Relaxed structures: Fm-3m Xe(100) on Immm CsS(011)

8 cells of Xe(100) on 5 of CsS(011), with [01-3] along [31-1]; the film is strained by +1.3% and −2.6% in the plane and +1.5% along its normal. The learned potential PET-MAD placed the film on the substrate, for up to three pairs of terminations. DFT then relaxed up to 6 Å on each side of the interface, with the rest of the substrate held and the rest of the film rigid, and the same atoms of each slab alone.

The interface (Cs40S40Xe48), relaxed in r2SCAN+rVV10:
128
Lattice="-7.6976 -5.7597 0 10.2635 -11.5195 0 0 0 53.76" pbc="T T F"
Cs 2.562 -14.729 7.359
Cs -0.004 -8.969 7.359
Cs 5.128 -8.969 7.359
Cs -2.57 -3.21 7.359
Cs 2.562 -3.21 7.359
S -2.573 -11.218 7.862
S 2.559 -11.218 7.862
S 7.69 -11.218 7.862
S -5.139 -5.458 7.862
S -0.007 -5.458 7.862
S -2.573 -9.886 9.508
S 2.559 -9.886 9.508
S 7.691 -9.886 9.508
S -5.139 -4.126 9.508
S -0.007 -4.126 9.508
Cs -0.007 -12.169 10.01
Cs 5.125 -12.169 10.01
Cs -2.573 -6.41 10.01
Cs 2.559 -6.41 10.01
Cs -0.007 -0.65 10.01
Cs -2.566 -10.05 13.006
Cs 2.566 -10.05 13.006
Cs 7.698 -10.05 13.006
Cs -5.132 -4.29 13.006
Cs 0 -4.29 13.006
S 0 -12.334 13.525
S 5.132 -12.334 13.525
S -2.566 -6.574 13.525
S 2.566 -6.574 13.525
S 0 -0.814 13.525
S 2.566 -16.754 15.149
S 0 -10.994 15.149
S 5.132 -10.994 15.149
S -2.566 -5.234 15.149
S 2.566 -5.234 15.149
Cs 2.566 -13.278 15.669
Cs 7.698 -13.278 15.669
Cs -5.132 -7.518 15.669
Cs 0 -7.518 15.669
Cs 5.132 -7.518 15.669
Cs 2.566 -16.904 18.66
Cs 0 -11.144 18.66
Cs 5.132 -11.144 18.66
Cs -2.566 -5.384 18.66
Cs 2.566 -5.384 18.66
S 2.566 -13.428 19.18
S 7.698 -13.428 19.18
S -5.132 -7.668 19.18
S 0 -7.668 19.18
S 5.132 -7.668 19.18
S 2.566 -12.088 20.804
S 7.698 -12.088 20.804
S -5.132 -6.328 20.804
S 0 -6.328 20.804
S 5.132 -6.328 20.804
Cs 0 -14.372 21.324
Cs 5.132 -14.372 21.324
Cs -2.566 -8.613 21.324
Cs 2.566 -8.613 21.324
Cs 0 -2.853 21.324
Cs 2.58 -12.292 24.329
Cs 7.705 -12.298 24.33
Cs -5.134 -6.543 24.326
Cs 0.008 -6.545 24.327
Cs 5.141 -6.539 24.328
S 5.139 -14.582 24.858
S -2.566 -8.829 24.851
S 2.575 -8.822 24.861
S 7.714 -8.814 24.857
S 0 -3.071 24.861
S 0.014 -13.237 26.505
S 5.141 -13.245 26.503
S -2.567 -7.493 26.495
S 2.58 -7.495 26.51
S 0.001 -1.736 26.507
Cs 2.573 -15.5 26.966
Cs 0.006 -9.717 26.977
Cs 5.16 -9.728 26.966
Cs -2.57 -3.997 26.963
Cs 2.568 -3.985 26.97
Xe -1.063 -7.166 30.42
Xe 7.878 -10.084 30.492
Xe 3.077 -6.373 30.478
Xe 4.406 -14.993 30.621
Xe -0.466 -11.592 30.574
Xe 3.663 -10.732 30.618
Xe -5.243 -7.758 30.554
Xe -1.679 -2.786 30.697
Xe 1.948 -13.281 33.735
Xe 6.127 -12.505 33.719
Xe -2.841 -9.661 33.695
Xe 1.298 -8.921 33.669
Xe 5.469 -8.21 33.697
Xe -3.464 -5.36 33.72
Xe 0.71 -4.604 33.739
Xe 0.04 -0.277 33.741
Xe 4.383 -15.051 36.82
Xe -0.428 -11.451 36.82
Xe 3.742 -10.731 36.82
Xe 7.911 -10.011 36.82
Xe -5.239 -7.851 36.82
Xe -1.069 -7.131 36.82
Xe 3.1 -6.411 36.82
Xe -1.711 -2.811 36.82
Xe 1.978 -13.251 39.926
Xe 6.147 -12.531 39.926
Xe -2.833 -9.651 39.926
Xe 1.336 -8.931 39.926
Xe 5.506 -8.211 39.926
Xe -3.475 -5.331 39.926
Xe 0.695 -4.611 39.926
Xe 0.053 -0.291 39.926
Xe 4.379 -15.054 43.115
Xe -0.432 -11.454 43.115
Xe 3.737 -10.734 43.115
Xe 7.907 -10.014 43.115
Xe -5.243 -7.854 43.115
Xe -1.074 -7.134 43.115
Xe 3.096 -6.414 43.115
Xe -1.715 -2.814 43.115
Xe 1.946 -13.259 46.321
Xe 6.116 -12.539 46.321
Xe -2.865 -9.659 46.321
Xe 1.305 -8.94 46.321
Xe 5.475 -8.22 46.321
Xe -3.506 -5.34 46.321
Xe 0.664 -4.62 46.321
Xe 0.022 -0.3 46.321

The strained slab of Fm-3m Xe(100) alone (Xe48), relaxed in r2SCAN+rVV10:
48
Lattice="-7.6976 -5.7597 0 10.2635 -11.5195 0 0 0 30.24" pbc="T T F"
Xe 4.365 -15.063 7.181
Xe -0.447 -11.464 7.181
Xe 3.725 -10.743 7.181
Xe 7.893 -10.023 7.181
Xe -5.256 -7.863 7.181
Xe -1.088 -7.144 7.181
Xe 3.084 -6.423 7.181
Xe -1.729 -2.824 7.181
Xe 1.979 -13.256 10.382
Xe 6.149 -12.536 10.382
Xe -2.831 -9.656 10.382
Xe 1.337 -8.936 10.382
Xe 5.509 -8.216 10.382
Xe -3.474 -5.336 10.382
Xe 0.697 -4.616 10.382
Xe 0.056 -0.296 10.382
Xe 4.392 -15.05 13.557
Xe -0.419 -11.45 13.557
Xe 3.751 -10.73 13.557
Xe 7.92 -10.01 13.557
Xe -5.23 -7.85 13.557
Xe -1.061 -7.13 13.557
Xe 3.109 -6.41 13.557
Xe -1.702 -2.81 13.557
Xe 1.986 -13.25 16.663
Xe 6.156 -12.53 16.663
Xe -2.825 -9.65 16.663
Xe 1.345 -8.93 16.663
Xe 5.515 -8.21 16.663
Xe -3.466 -5.33 16.663
Xe 0.704 -4.61 16.663
Xe 0.062 -0.29 16.663
Xe 4.388 -15.053 19.853
Xe -0.424 -11.453 19.853
Xe 3.746 -10.733 19.853
Xe 7.916 -10.013 19.853
Xe -5.235 -7.853 19.853
Xe -1.065 -7.133 19.853
Xe 3.105 -6.413 19.853
Xe -1.706 -2.813 19.853
Xe 1.955 -13.258 23.059
Xe 6.125 -12.539 23.059
Xe -2.856 -9.659 23.059
Xe 1.314 -8.939 23.059
Xe 5.483 -8.219 23.059
Xe -3.497 -5.339 23.059
Xe 0.672 -4.619 23.059
Xe 0.031 -0.299 23.059
